Relaxed structures from a DFT study of In at the Σ3 (112)[1-10] symmetric tilt grain boundary in fcc Cu

They can include metastable forms and reference structures, such as a clean host or a free molecule. Learned potentials proposed many of the starting structures, and made any amorphous part.

A periodic cell (Cu231In), relaxed in r2SCAN with the first 20 atoms held:
232
Lattice="5.0567 6.1932 0 -5.0567 6.1932 0 0 0 42.5377" pbc="T T T"
Cu 0 0.061 0.922
Cu -1.264 4.151 0.874
Cu 1.264 4.15 0.874
Cu -2.528 6.254 0.922
Cu 0 6.254 0.922
Cu 2.528 6.254 0.922
Cu -1.264 10.344 0.874
Cu 1.264 10.344 0.874
Cu -2.529 3.63 40.982
Cu 0 3.63 40.982
Cu 2.529 3.63 40.982
Cu 0 9.823 40.982
Cu -3.793 5.758 41.424
Cu -1.264 5.758 41.424
Cu 1.264 5.758 41.424
Cu 3.793 5.758 41.424
Cu -1.264 1.926 42.401
Cu 1.264 1.926 42.401
Cu -1.264 8.119 42.401
Cu 1.264 8.119 42.401
Cu 0.001 2.325 2.019
Cu -2.527 8.519 2.018
Cu 0.001 8.519 2.019
Cu 2.53 8.519 2.018
Cu -3.791 6.573 2.95
Cu 1.265 6.573 2.95
Cu 3.794 6.573 2.949
Cu -1.263 6.573 2.95
Cu -2.526 4.489 3.23
Cu 0.003 4.489 3.23
Cu 2.531 4.489 3.23
Cu 0.003 10.682 3.23
Cu -1.262 2.523 4.197
Cu 1.266 2.523 4.197
Cu -1.262 8.717 4.197
Cu 1.266 8.716 4.197
Cu 0.001 0.47 5.016
Cu -2.527 6.663 5.017
Cu 0.001 6.663 5.017
Cu 2.529 6.663 5.016
Cu -1.264 4.599 5.54
Cu 1.265 4.599 5.54
Cu -1.264 10.792 5.541
Cu 1.264 10.792 5.54
Cu 0 2.562 6.377
Cu -2.528 8.755 6.378
Cu 0 8.755 6.378
Cu 2.529 8.755 6.377
Cu -3.794 6.682 7.138
Cu -1.265 6.682 7.138
Cu 1.263 6.682 7.138
Cu 3.791 6.682 7.137
Cu -2.531 4.621 7.778
Cu -0.002 4.621 7.778
Cu 2.526 4.621 7.779
Cu -0.003 10.814 7.779
Cu -1.267 2.565 8.556
Cu 1.261 2.565 8.556
Cu -1.267 8.758 8.557
Cu 1.261 8.758 8.556
Cu -0.005 0.496 9.294
Cu -2.533 6.689 9.293
Cu -0.003 6.689 9.293
Cu 2.525 6.689 9.294
Cu -1.269 4.628 9.981
Cu 1.259 4.628 9.983
Cu -1.269 10.821 9.985
Cu 1.259 10.821 9.983
Cu -0.006 2.567 10.736
Cu -2.534 8.76 10.737
Cu -0.004 8.76 10.737
Cu 2.524 8.76 10.736
Cu -3.8 6.694 11.466
Cu -1.27 6.695 11.463
Cu 1.259 6.694 11.466
Cu 3.786 6.694 11.47
Cu -2.535 4.63 12.17
Cu -0.008 4.63 12.17
Cu 2.52 4.631 12.174
Cu -0.006 10.824 12.174
Cu -1.272 2.567 12.923
Cu 1.254 2.567 12.922
Cu -1.272 8.762 12.919
Cu 1.26 8.761 12.922
Cu -0.008 0.503 13.649
Cu -2.537 6.697 13.639
Cu -0.009 6.697 13.639
Cu 2.52 6.697 13.649
Cu -1.274 4.631 14.353
Cu 1.249 4.633 14.353
Cu 3.783 4.634 14.353
Cu 1.261 10.826 14.353
Cu -0.015 2.569 15.119
Cu -2.542 8.761 15.105
Cu -0.007 8.761 15.106
Cu 2.524 8.762 15.12
Cu -3.8 6.703 15.82
Cu -1.275 6.697 15.812
Cu 1.25 6.703 15.82
Cu 3.782 6.705 15.831
Cu -2.532 4.634 16.536
Cu -0.019 4.634 16.536
Cu 2.503 4.636 16.514
Cu 0.002 10.829 16.515
Cu -1.277 2.574 17.349
Cu 1.238 2.571 17.306
Cu -1.277 8.75 17.286
Cu 1.266 8.764 17.306
Cu -0.007 0.522 18
Cu -2.539 6.693 17.992
Cu -0.017 6.693 17.992
Cu 2.509 6.715 17.999
Cu 3.779 4.635 18.619
Cu -1.277 4.63 18.729
Cu 1.245 4.622 18.706
Cu 1.256 10.816 18.706
Cu -2.593 8.733 19.485
Cu 0.036 8.733 19.485
Cu -0.025 2.577 19.635
Cu 2.525 8.771 19.635
Cu -3.807 6.659 20.142
Cu 1.248 6.659 20.142
Cu 3.778 6.68 20.136
Cu -1.279 6.702 20.158
Cu -1.28 4.23 21.114
Cu 1.164 4.209 21.116
In -1.28 10.267 21.123
Cu 1.334 10.402 21.116
Cu -2.547 6.089 22.145
Cu -0.012 6.089 22.145
Cu -1.279 2.038 22.218
Cu 2.491 6.137 22.174
Cu 0.005 12.331 22.174
Cu 1.271 2.026 22.262
Cu 1.228 8.219 22.265
Cu -1.28 8.09 22.598
Cu -2.529 3.912 23.339
Cu -0.03 3.912 23.338
Cu 2.468 3.906 23.416
Cu 0.03 10.1 23.417
Cu -3.792 5.928 24.225
Cu -1.279 5.94 24.219
Cu 1.234 5.928 24.226
Cu 3.778 5.92 24.221
Cu -0.017 1.805 24.624
Cu 2.519 7.998 24.626
Cu 0.007 7.994 24.749
Cu -2.562 7.994 24.75
Cu -1.277 3.817 25.536
Cu 1.227 3.817 25.564
Cu -1.278 10.009 25.568
Cu 1.275 10.011 25.563
Cu -2.535 5.882 26.335
Cu -0.019 5.882 26.335
Cu 2.511 5.879 26.317
Cu -0.008 12.073 26.317
Cu -1.275 1.746 26.911
Cu 1.24 1.744 26.946
Cu 1.266 7.937 26.945
Cu -1.275 7.938 26.967
Cu -2.532 3.79 27.735
Cu -0.019 3.79 27.735
Cu 2.512 3.79 27.734
Cu -0.005 9.983 27.733
Cu -3.803 5.853 28.472
Cu -1.274 5.853 28.484
Cu 1.255 5.853 28.472
Cu 3.783 5.854 28.459
Cu -0.014 1.717 29.149
Cu 2.525 7.91 29.149
Cu -2.541 7.91 29.158
Cu -0.004 7.91 29.158
Cu -1.273 3.769 29.916
Cu 1.254 3.77 29.911
Cu -1.272 9.964 29.907
Cu 1.258 9.963 29.911
Cu -2.538 5.83 30.643
Cu -0.006 5.83 30.643
Cu 2.523 5.83 30.635
Cu -0.009 12.024 30.635
Cu -1.271 1.693 31.346
Cu 1.255 1.694 31.345
Cu -1.271 7.887 31.345
Cu 1.26 7.887 31.345
Cu -2.535 3.749 32.092
Cu -0.006 3.749 32.092
Cu 2.522 3.75 32.088
Cu -0.006 9.943 32.088
Cu -3.8 5.807 32.814
Cu -1.27 5.807 32.816
Cu 1.26 5.807 32.814
Cu 3.787 5.807 32.812
Cu -0.005 1.673 33.526
Cu -2.533 7.867 33.525
Cu -0.004 7.867 33.525
Cu 2.524 7.866 33.526
Cu -1.268 3.729 34.277
Cu 1.26 3.729 34.276
Cu -1.268 9.922 34.275
Cu 1.26 9.922 34.276
Cu -2.532 5.786 34.989
Cu -0.003 5.786 34.989
Cu 2.525 5.786 34.989
Cu -0.004 11.979 34.989
Cu -1.267 1.654 35.7
Cu 1.261 1.654 35.7
Cu -1.267 7.847 35.7
Cu 1.262 7.847 35.7
Cu -2.531 3.709 36.474
Cu -0.002 3.709 36.474
Cu 2.526 3.709 36.473
Cu -0.002 9.902 36.473
Cu -3.794 5.762 37.159
Cu -1.266 5.762 37.159
Cu 1.263 5.762 37.159
Cu 3.791 5.762 37.159
Cu -0.001 1.635 37.865
Cu -2.529 7.828 37.865
Cu -0.001 7.828 37.865
Cu 2.528 7.828 37.865
Cu -1.265 3.686 38.693
Cu 1.264 3.687 38.692
Cu -1.264 9.88 38.692
Cu 1.264 9.88 38.693
Cu -2.528 5.735 39.312
Cu 0 5.735 39.312
Cu 2.529 5.735 39.312
Cu 0 11.928 39.312
Cu -1.263 1.613 40.018
Cu 1.266 1.613 40.017
Cu -1.263 7.806 40.017
Cu 1.265 7.806 40.017

A periodic cell (Cu231In), relaxed in r2SCAN with the first 20 atoms held:
232
Lattice="5.0567 6.1932 0 -5.0567 6.1932 0 0 0 42.5377" pbc="T T T"
Cu 0 0.061 0.922
Cu -1.264 4.151 0.874
Cu 1.264 4.15 0.874
Cu -2.528 6.254 0.922
Cu 0 6.254 0.922
Cu 2.528 6.254 0.922
Cu -1.264 10.344 0.874
Cu 1.264 10.344 0.874
Cu -2.529 3.63 40.982
Cu 0 3.63 40.982
Cu 2.529 3.63 40.982
Cu 0 9.823 40.982
Cu -3.793 5.758 41.424
Cu -1.264 5.758 41.424
Cu 1.264 5.758 41.424
Cu 3.793 5.758 41.424
Cu -1.264 1.926 42.401
Cu 1.264 1.926 42.401
Cu -1.264 8.119 42.401
Cu 1.264 8.119 42.401
Cu 0.001 2.329 2.02
Cu -2.527 8.523 2.02
Cu 0.001 8.523 2.02
Cu 2.53 8.523 2.02
Cu -3.791 6.584 2.955
Cu -1.263 6.584 2.955
Cu 1.266 6.584 2.955
Cu 3.794 6.584 2.955
Cu -2.525 4.499 3.226
Cu 0.003 4.499 3.226
Cu 2.531 4.499 3.226
Cu 0.003 10.693 3.226
Cu -1.262 2.541 4.2
Cu 1.267 2.541 4.2
Cu -1.262 8.734 4.201
Cu 1.266 8.734 4.2
Cu 0.001 0.495 5.023
Cu -2.527 6.688 5.023
Cu 0.002 6.688 5.023
Cu 2.53 6.688 5.023
Cu -1.263 4.624 5.54
Cu 1.265 4.624 5.54
Cu -1.263 10.817 5.54
Cu 1.265 10.817 5.54
Cu 0.001 2.592 6.382
Cu -2.528 8.785 6.384
Cu 0.001 8.785 6.384
Cu 2.529 8.785 6.382
Cu -3.794 6.715 7.145
Cu -1.265 6.715 7.145
Cu 1.264 6.715 7.145
Cu 3.792 6.715 7.145
Cu -2.531 4.656 7.781
Cu -0.002 4.656 7.781
Cu 2.526 4.656 7.783
Cu -0.003 10.849 7.783
Cu -1.267 2.603 8.563
Cu 1.261 2.603 8.564
Cu -1.266 8.797 8.566
Cu 1.263 8.796 8.564
Cu -0.005 0.537 9.305
Cu -2.533 6.73 9.302
Cu -0.002 6.73 9.302
Cu 2.526 6.73 9.305
Cu -3.797 4.67 9.989
Cu -1.269 4.67 9.986
Cu 1.26 4.671 9.989
Cu 3.788 4.671 9.993
Cu -0.007 2.612 10.749
Cu -2.535 8.805 10.747
Cu -0.003 8.805 10.747
Cu 2.526 8.805 10.749
Cu -3.8 6.742 11.478
Cu -1.27 6.742 11.473
Cu 1.26 6.742 11.478
Cu 3.787 6.742 11.485
Cu -2.533 4.68 12.177
Cu -0.009 4.68 12.177
Cu 2.52 4.681 12.182
Cu -0.005 10.874 12.182
Cu -1.271 2.619 12.946
Cu 1.253 2.62 12.937
Cu -1.271 8.814 12.929
Cu 1.261 8.813 12.937
Cu -0.006 0.56 13.667
Cu -2.535 6.753 13.651
Cu -0.009 6.753 13.651
Cu 2.519 6.754 13.667
Cu -3.792 4.693 14.358
Cu -1.273 4.686 14.36
Cu 1.246 4.693 14.357
Cu 3.784 4.692 14.36
Cu -0.008 2.63 15.149
Cu -2.54 8.822 15.119
Cu -0.006 8.822 15.12
Cu 2.518 8.823 15.149
Cu -3.792 6.773 15.843
Cu -1.274 6.753 15.825
Cu 1.244 6.773 15.842
Cu 3.782 6.771 15.849
Cu -2.528 4.697 16.54
Cu -0.022 4.697 16.54
Cu 2.487 4.699 16.509
Cu 0.019 10.894 16.509
Cu -1.277 8.761 17.301
Cu -1.276 2.642 17.369
Cu 1.269 2.638 17.368
Cu 1.236 8.831 17.367
Cu 0.016 0.629 18.021
Cu -2.532 6.762 18.03
Cu -0.021 6.762 18.029
Cu 2.488 6.822 18.021
Cu -3.709 4.666 18.728
Cu -1.276 4.663 18.735
Cu 1.157 4.665 18.727
In 3.781 4.659 18.817
Cu -0.006 2.643 19.686
Cu 2.509 8.836 19.687
Cu -2.564 8.74 19.776
Cu 0.011 8.74 19.777
Cu -1.277 6.649 20.175
Cu -3.823 6.667 20.169
Cu 1.269 6.666 20.169
Cu 3.78 6.813 20.231
Cu -1.279 4.271 21.145
Cu 1.257 4.287 21.145
Cu 1.242 10.48 21.146
Cu -1.279 10.42 21.3
Cu 1.249 2.066 22.189
Cu -2.553 6.139 22.189
Cu -0.005 6.139 22.189
Cu 2.512 6.154 22.212
Cu 1.25 8.259 22.189
Cu -0.012 12.348 22.212
Cu -1.279 2.069 22.262
Cu -1.279 8.211 22.279
Cu -2.544 3.915 23.329
Cu -0.014 3.915 23.329
Cu 2.494 3.898 23.366
Cu 0.004 10.091 23.366
Cu -3.803 5.879 24.245
Cu -1.279 5.886 24.23
Cu 1.245 5.879 24.245
Cu 3.778 5.873 24.245
Cu -0.013 1.767 24.581
Cu -2.546 7.955 24.605
Cu -0.012 7.954 24.605
Cu 2.511 7.96 24.581
Cu 1.242 3.75 25.531
Cu -1.279 3.753 25.516
Cu -1.279 9.941 25.533
Cu 1.257 9.943 25.531
Cu -2.538 5.812 26.323
Cu -0.018 5.812 26.323
Cu 2.513 5.81 26.323
Cu -0.012 12.003 26.323
Cu -1.277 1.68 26.879
Cu 1.25 1.678 26.888
Cu -1.277 7.872 26.895
Cu 1.253 7.871 26.888
Cu -2.538 3.719 27.707
Cu -0.016 3.72 27.707
Cu 2.514 3.719 27.709
Cu -0.011 9.913 27.709
Cu -3.803 5.789 28.457
Cu -1.276 5.789 28.46
Cu 1.252 5.789 28.457
Cu 3.781 5.789 28.456
Cu -0.011 1.655 29.116
Cu -2.539 7.849 29.12
Cu -0.009 7.849 29.12
Cu 2.519 7.849 29.116
Cu -1.274 3.71 29.89
Cu 1.253 3.71 29.888
Cu -1.274 9.904 29.888
Cu 1.256 9.903 29.888
Cu -2.537 5.775 30.623
Cu -0.009 5.775 30.623
Cu 2.52 5.775 30.621
Cu -0.009 11.969 30.621
Cu -1.272 1.642 31.319
Cu 1.256 1.643 31.32
Cu -1.272 7.836 31.322
Cu 1.257 7.836 31.32
Cu -2.536 3.702 32.072
Cu -0.007 3.701 32.072
Cu 2.521 3.702 32.071
Cu -0.007 9.895 32.071
Cu -3.799 5.763 32.799
Cu -1.271 5.763 32.799
Cu 1.258 5.763 32.799
Cu 3.786 5.763 32.798
Cu -0.006 1.633 33.508
Cu -2.534 7.826 33.508
Cu -0.005 7.826 33.508
Cu 2.523 7.826 33.508
Cu -1.269 3.692 34.262
Cu 1.259 3.693 34.262
Cu -1.269 9.886 34.261
Cu 1.259 9.886 34.262
Cu -2.533 5.753 34.977
Cu -0.004 5.753 34.977
Cu 2.524 5.753 34.977
Cu -0.004 11.947 34.977
Cu -1.267 1.624 35.688
Cu 1.261 1.625 35.689
Cu -1.267 7.818 35.688
Cu 1.261 7.818 35.688
Cu -2.531 3.684 36.463
Cu -0.003 3.684 36.463
Cu 2.526 3.684 36.463
Cu -0.003 9.878 36.463
Cu -3.795 5.741 37.151
Cu -1.266 5.741 37.151
Cu 1.262 5.741 37.151
Cu 3.791 5.741 37.151
Cu -0.001 1.617 37.859
Cu -2.53 7.81 37.858
Cu -0.001 7.81 37.858
Cu 2.527 7.81 37.858
Cu -1.265 3.674 38.685
Cu 1.264 3.674 38.685
Cu -1.265 9.867 38.685
Cu 1.263 9.867 38.685
Cu -2.529 5.725 39.309
Cu 0 5.725 39.309
Cu 2.528 5.725 39.309
Cu 0 11.918 39.309
Cu -1.263 1.608 40.015
Cu 1.265 1.608 40.015
Cu -1.263 7.801 40.015
Cu 1.265 7.802 40.015

A periodic cell (Cu231In), relaxed in r2SCAN with the first 20 atoms held:
232
Lattice="5.0567 6.1932 0 -5.0567 6.1932 0 0 0 42.5377" pbc="T T T"
Cu 0 0.061 0.922
Cu -1.264 4.151 0.874
Cu 1.264 4.15 0.874
Cu -2.528 6.254 0.922
Cu 0 6.254 0.922
Cu 2.528 6.254 0.922
Cu -1.264 10.344 0.874
Cu 1.264 10.344 0.874
Cu -2.529 3.63 40.982
Cu 0 3.63 40.982
Cu 2.529 3.63 40.982
Cu 0 9.823 40.982
Cu -3.793 5.758 41.424
Cu -1.264 5.758 41.424
Cu 1.264 5.758 41.424
Cu 3.793 5.758 41.424
Cu -1.264 1.926 42.401
Cu 1.264 1.926 42.401
Cu -1.264 8.119 42.401
Cu 1.264 8.119 42.401
Cu 0.001 2.331 2.02
Cu -2.527 8.524 2.019
Cu 0.001 8.525 2.019
Cu 2.53 8.525 2.019
Cu -3.791 6.589 2.955
Cu -1.262 6.589 2.955
Cu 1.266 6.589 2.955
Cu 3.794 6.589 2.955
Cu -2.525 4.505 3.221
Cu 0.003 4.505 3.221
Cu 2.531 4.505 3.221
Cu 0.003 10.698 3.221
Cu -1.262 2.551 4.199
Cu 1.267 2.551 4.199
Cu -1.262 8.744 4.199
Cu 1.267 8.744 4.199
Cu 0.002 0.508 5.022
Cu -2.527 6.702 5.023
Cu 0.001 6.702 5.023
Cu 2.53 6.702 5.023
Cu -1.263 4.638 5.535
Cu 1.265 4.638 5.535
Cu -1.263 10.831 5.534
Cu 1.265 10.831 5.535
Cu 0.001 2.608 6.381
Cu -2.528 8.801 6.381
Cu 0.001 8.801 6.381
Cu 2.529 8.801 6.381
Cu -3.793 6.734 7.142
Cu -1.265 6.733 7.143
Cu 1.263 6.733 7.143
Cu 3.792 6.733 7.142
Cu -2.531 4.675 7.778
Cu -0.002 4.675 7.778
Cu 2.526 4.674 7.777
Cu -0.002 10.868 7.777
Cu -1.266 2.624 8.562
Cu 1.263 2.624 8.562
Cu -1.266 8.817 8.563
Cu 1.261 8.817 8.562
Cu -0.003 0.559 9.297
Cu -2.531 6.752 9.3
Cu -0.003 6.752 9.3
Cu 2.525 6.752 9.297
Cu -3.798 4.694 9.986
Cu -1.269 4.693 9.987
Cu 1.261 4.694 9.986
Cu 3.788 4.694 9.985
Cu -0.003 2.637 10.743
Cu -2.532 8.831 10.748
Cu -0.006 8.831 10.748
Cu 2.522 8.83 10.743
Cu -3.799 6.769 11.47
Cu -1.27 6.769 11.474
Cu 1.26 6.769 11.47
Cu 3.787 6.769 11.466
Cu -2.538 4.708 12.175
Cu -0.004 4.709 12.175
Cu 2.525 4.708 12.178
Cu -0.009 10.901 12.178
Cu -1.271 2.65 12.925
Cu 1.259 2.651 12.935
Cu -1.271 8.843 12.944
Cu 1.256 8.844 12.935
Cu -0.012 0.59 13.643
Cu -2.539 6.784 13.647
Cu -0.004 6.784 13.648
Cu 2.525 6.783 13.643
Cu -1.273 4.723 14.349
Cu -3.807 4.722 14.36
Cu 1.262 4.722 14.36
Cu 3.784 4.721 14.371
Cu -0.012 2.665 15.121
Cu -2.54 8.858 15.146
Cu -0.007 8.858 15.146
Cu 2.522 8.858 15.121
Cu -3.818 6.804 15.813
Cu -1.274 6.803 15.812
Cu 1.27 6.804 15.814
Cu 3.783 6.798 15.825
Cu -2.54 4.734 16.517
Cu -0.01 4.734 16.517
Cu 2.518 4.739 16.553
Cu -0.011 10.932 16.553
Cu -1.276 2.659 17.327
Cu 1.234 2.69 17.351
Cu -1.276 8.878 17.364
Cu 1.271 8.883 17.352
Cu -2.583 6.818 17.936
Cu 0.029 6.819 17.937
Cu -0.026 0.629 18.006
Cu 2.53 6.823 18.007
Cu -1.277 4.669 18.666
Cu -3.789 4.755 18.712
Cu 1.236 4.756 18.711
Cu 3.781 4.755 18.732
Cu -2.593 8.98 19.626
Cu 0.039 8.98 19.626
Cu -0.027 2.705 19.666
Cu 2.529 8.898 19.667
Cu -3.89 6.774 20.163
In -1.278 6.787 20.165
Cu 1.333 6.776 20.162
Cu 3.779 6.754 20.176
Cu 1.246 4.395 21.129
Cu 1.254 10.588 21.129
Cu -1.279 4.32 21.163
Cu -1.278 10.534 21.151
Cu 1.247 2.164 22.134
Cu 1.253 8.357 22.134
Cu -0.023 0.035 22.237
Cu -1.278 2.13 22.177
Cu 2.522 6.229 22.237
Cu -2.588 6.222 22.29
Cu 0.03 6.223 22.291
Cu -1.278 8.335 22.337
Cu -2.543 3.958 23.331
Cu -0.015 3.958 23.331
Cu 2.499 3.976 23.328
Cu 0 10.17 23.328
Cu -3.821 5.896 24.302
Cu -1.279 5.903 24.292
Cu 1.263 5.895 24.302
Cu 3.778 5.899 24.282
Cu -0.018 1.793 24.532
Cu 2.516 7.987 24.532
Cu -2.555 7.985 24.558
Cu -0.002 7.985 24.558
Cu -1.279 3.747 25.519
Cu 1.246 3.745 25.523
Cu -1.279 9.94 25.513
Cu 1.252 9.938 25.523
Cu -2.543 5.791 26.356
Cu -0.014 5.791 26.356
Cu 2.519 5.788 26.358
Cu -0.019 11.982 26.358
Cu -1.277 1.664 26.858
Cu 1.248 1.661 26.86
Cu -1.277 7.858 26.863
Cu 1.254 7.855 26.86
Cu -2.541 3.694 27.707
Cu -0.014 3.694 27.707
Cu 2.515 3.693 27.704
Cu -0.014 9.886 27.704
Cu -3.805 5.765 28.473
Cu -1.276 5.766 28.473
Cu 1.253 5.765 28.473
Cu 3.78 5.765 28.475
Cu -0.011 1.633 29.106
Cu -2.54 7.826 29.106
Cu -0.01 7.826 29.106
Cu 2.519 7.827 29.106
Cu -1.275 3.686 29.89
Cu 1.254 3.686 29.888
Cu -1.275 9.879 29.888
Cu 1.253 9.879 29.888
Cu -2.538 5.754 30.628
Cu -0.009 5.755 30.628
Cu 2.519 5.754 30.628
Cu -0.009 11.947 30.628
Cu -1.272 1.622 31.315
Cu 1.256 1.623 31.315
Cu -1.272 7.816 31.315
Cu 1.256 7.816 31.315
Cu -2.537 3.682 32.072
Cu -0.008 3.683 32.072
Cu 2.521 3.682 32.072
Cu -0.008 9.876 32.072
Cu -3.8 5.746 32.801
Cu -1.271 5.746 32.801
Cu 1.257 5.746 32.801
Cu 3.785 5.746 32.801
Cu -0.006 1.617 33.506
Cu -2.534 7.81 33.506
Cu -0.006 7.81 33.506
Cu 2.522 7.81 33.507
Cu -1.27 3.678 34.262
Cu 1.259 3.678 34.262
Cu -1.27 9.871 34.262
Cu 1.258 9.871 34.262
Cu -2.533 5.741 34.978
Cu -0.005 5.741 34.978
Cu 2.524 5.741 34.978
Cu -0.005 11.934 34.978
Cu -1.268 1.613 35.688
Cu 1.261 1.613 35.688
Cu -1.268 7.806 35.688
Cu 1.26 7.806 35.688
Cu -2.532 3.674 36.462
Cu -0.003 3.674 36.463
Cu 2.525 3.674 36.463
Cu -0.003 9.867 36.463
Cu -3.795 5.732 37.152
Cu -1.267 5.732 37.152
Cu 1.262 5.732 37.152
Cu 3.79 5.732 37.152
Cu -0.001 1.61 37.859
Cu -2.53 7.803 37.859
Cu -0.001 7.803 37.859
Cu 2.527 7.803 37.859
Cu -1.265 3.669 38.685
Cu 1.263 3.669 38.685
Cu -1.265 9.862 38.685
Cu 1.263 9.862 38.685
Cu -2.529 5.72 39.31
Cu 0 5.721 39.31
Cu 2.528 5.72 39.31
Cu 0 11.914 39.31
Cu -1.263 1.606 40.016
Cu 1.265 1.606 40.016
Cu -1.263 7.799 40.016
Cu 1.265 7.799 40.016
